Relaxed crystal structures

Mo2O(PO4)2 (Pnma), relaxed in r2SCAN+U:
{"group": "Pnma", "cell": {"a": 14.455, "b": 6.453, "c": 7.655}, "sites": [["Mo", "4a", 0, 0, 0], ["Mo", "4c", 0.13, 0.25, 0.3577], ["P", "4c", 0.3119, 0.25, 0.4015], ["P", "4c", 0.435, 0.25, 0.8645], ["O", "4c", 0.0093, 0.25, 0.4975], ["O", "4c", 0.0471, 0.25, 0.1314], ["O", "4c", 0.2376, 0.25, 0.5439], ["O", "4c", 0.2493, 0.25, 0.2335], ["O", "4c", 0.481, 0.25, 0.677], ["O", "8d", 0.125, 0.5574, 0.3748], ["O", "8d", 0.1255, 0.5573, 0.902]]}

Mo2O2(PO4)(P2O7) (P21/c), relaxed in r2SCAN+U:
{"group": "P2_1/c", "cell": {"a": 9.765, "b": 18.918, "c": 6.349, "beta": 106.01}, "sites": [["Mo", "4e", 0.0674, 0.158, 0.3748], ["Mo", "4e", 0.384, 0.629, 0.8106], ["P", "4e", 0.0351, 0.6765, 0.6658], ["P", "4e", 0.2908, 0.5903, 0.267], ["P", "4e", 0.3096, 0.0349, 0.5112], ["O", "4e", 0.0512, 0.1559, 0.6747], ["O", "4e", 0.0584, 0.158, 0.0661], ["O", "4e", 0.0622, 0.7434, 0.1788], ["O", "4e", 0.1337, 0.6081, 0.217], ["O", "4e", 0.1565, 0.0677, 0.418], ["O", "4e", 0.1705, 0.6348, 0.7134], ["O", "4e", 0.2128, 0.208, 0.443], ["O", "4e", 0.2971, 0.5066, 0.2225], ["O", "4e", 0.3413, 0.5142, 0.8477], ["O", "4e", 0.3685, 0.6273, 0.1227], ["O", "4e", 0.3746, 0.5986, 0.5041], ["O", "4e", 0.4099, 0.0955, 0.5892], ["O", "4e", 0.4207, 0.7141, 0.8024]]}

Mo2O4(PO4) (P212121), relaxed in r2SCAN+U:
{"group": "P2_12_12_1", "cell": {"a": 5.272, "b": 6.573, "c": 17.362}, "sites": [["Mo", "4a", 0.2391, 0.0903, 0.0444], ["Mo", "4a", 0.2423, 0.7441, 0.8733], ["P", "4a", 0.2278, 0.4519, 0.1882], ["O", "4a", 0.0227, 0.8951, 0.099], ["O", "4a", 0.0308, 0.5557, 0.9146], ["O", "4a", 0.0351, 0.0476, 0.3195], ["O", "4a", 0.0463, 0.7251, 0.4937], ["O", "4a", 0.0646, 0.4009, 0.6634], ["O", "4a", 0.2281, 0.6057, 0.7723], ["O", "4a", 0.2402, 0.2585, 0.1388], ["O", "4a", 0.244, 0.9083, 0.9589]]}

Mo4O4(PO4)5 (Cc), relaxed in r2SCAN+U:
{"group": "Cc", "cell": {"a": 17.475, "b": 8.352, "c": 15.016, "beta": 119.52}, "sites": [["Mo", "4a", 0, 0.1854, 0], ["Mo", "4a", 0.0597, 0.3045, 0.3285], ["Mo", "4a", 0.2611, 0.3054, 0.8045], ["Mo", "4a", 0.3165, 0.1917, 0.1299], ["P", "4a", 0.1456, 0.3251, 0.9171], ["P", "4a", 0.1588, 0.0988, 0.5653], ["P", "4a", 0.1723, 0.3287, 0.2149], ["P", "4a", 0.4054, 0.0081, 0.8544], ["P", "4a", 0.4128, 0.4883, 0.7745], ["O", "4a", -0.002, 0.0955, 0.2936], ["O", "4a", 0.0676, 0.249, 0.9158], ["O", "4a", 0.0786, 0.0061, 0.0462], ["O", "4a", 0.0906, 0.3107, 0.1066], ["O", "4a", 0.128, 0.4941, 0.3906], ["O", "4a", 0.1354, 0.1962, 0.4705], ["O", "4a", 0.1475, 0.2452, 0.2913], ["O", "4a", 0.1704, 0.2394, 0.8456], ["O", "4a", 0.1816, 0.4939, 0.7375], ["O", "4a", 0.1848, 0.196, 0.6598], ["O", "4a", 0.2265, 0.3253, 0.0281], ["O", "4a", 0.2346, 0.0169, 0.0819], ["O", "4a", 0.2515, 0.2501, 0.2206], ["O", "4a", 0.3232, 0.0872, 0.8413], ["O", "4a", 0.3283, 0.3861, 0.9177], ["O", "4a", 0.3392, 0.3683, 0.742], ["O", "4a", 0.3682, 0.1378, 0.0672], ["O", "4a", 0.39, 0.0755, 0.255], ["O", "4a", 0.3891, 0.3817, 0.1922], ["O", "4a", 0.4284, 0.4271, 0.3733], ["O", "4a", 0.4337, 0.1208, 0.4383], ["O", "4a", 0.4447, 0.3645, 0.5596], ["O", "4a", 0.4819, 0.1266, 0.8849], ["O", "4a", 0.4919, 0.1164, 0.7146]]}

Mo2O4(P2O7) (Pnma), relaxed in r2SCAN+U:
{"group": "Pnma", "cell": {"a": 12.659, "b": 6.321, "c": 10.627}, "sites": [["Mo", "4c", -0.0005, 0.25, 0.2234], ["Mo", "4c", 0.2498, 0.25, 0.4774], ["P", "4c", 0.0305, 0.25, 0.6882], ["P", "4c", 0.3432, 0.25, 0.9861], ["O", "4c", 0.0462, 0.25, 0.0763], ["O", "4c", 0.1069, 0.25, 0.5804], ["O", "4c", 0.112, 0.25, 0.3154], ["O", "4c", 0.3298, 0.25, 0.6016], ["O", "4c", 0.3364, 0.25, 0.3511], ["O", "4c", 0.4098, 0.25, 0.1005], ["O", "4c", 0.4137, 0.25, 0.8634], ["O", "8d", 0.037, 0.0547, 0.7715], ["O", "8d", 0.2269, 0.5559, 0.4703]]}

Mo4(P4O13)(PO4)(P2O7) (P-1), relaxed in r2SCAN+U:
{"group": "P-1", "cell": {"a": 10.437, "b": 10.392, "c": 10.975, "alpha": 108.62, "beta": 111.97, "gamma": 104.6}, "sites": [["Mo", "2i", 0.001, 0.1087, 0.2566], ["Mo", "2i", 0.0128, 0.6657, 0.8861], ["Mo", "2i", 0.4845, 0.8274, 0.4127], ["Mo", "2i", 0.498, 0.3857, 0.0756], ["P", "2i", 0.2371, 0.1766, 0.1203], ["P", "2i", 0.2422, 0.9682, 0.2435], ["P", "2i", 0.2447, 0.5334, 0.046], ["P", "2i", 0.2495, 0.6088, 0.4816], ["P", "2i", 0.272, 0.7756, 0.7663], ["P", "2i", 0.3044, 0.0554, 0.7411], ["P", "2i", 0.3101, 0.3805, 0.5669], ["O", "2i", 0.1128, 0.5019, 0.3356], ["O", "2i", 0.134, 0.2232, 0.1801], ["O", "2i", 0.1339, 0.9878, 0.6711], ["O", "2i", 0.1371, 0.9999, 0.3003], ["O", "2i", 0.1314, 0.3988, 0.0333], ["O", "2i", 0.1447, 0.7772, 0.8016], ["O", "2i", 0.1414, 0.2872, 0.4714], ["O", "2i", 0.1474, 0.0624, 0.9616], ["O", "2i", 0.1677, 0.5729, 0.925], ["O", "2i", 0.171, 0.8301, 0.1013], ["O", "2i", 0.1889, 0.6603, 0.5964], ["O", "2i", 0.3179, 0.1075, 0.2197], ["O", "2i", 0.3366, 0.6606, 0.2004], ["O", "2i", 0.3499, 0.5294, 0.544], ["O", "2i", 0.3499, 0.7497, 0.4972], ["O", "2i", 0.3537, 0.4408, 0.7322], ["O", "2i", 0.3606, 0.9358, 0.7899], ["O", "2i", 0.358, 0.0721, 0.6372], ["O", "2i", 0.3672, 0.3149, 0.1583], ["O", "2i", 0.3718, 0.4925, 0.0081], ["O", "2i", 0.3824, 0.1994, 0.8861], ["O", "2i", 0.3841, 0.7337, 0.8565], ["O", "2i", 0.3813, 0.9765, 0.369], ["O", "2i", 0.4112, 0.3113, 0.5357]]}
